Relaxed crystal structures

Mn2FeCo (F-43m), relaxed in r2SCAN:
{"group": "F-43m", "cell": {"a": 5.867}, "sites": [["Mn", "4a", 0, 0, 0], ["Mn", "4c", 0.25, 0.25, 0.25], ["Fe", "4b", 0.5, 0.5, 0.5], ["Co", "4d", 0.75, 0.75, 0.75]]}
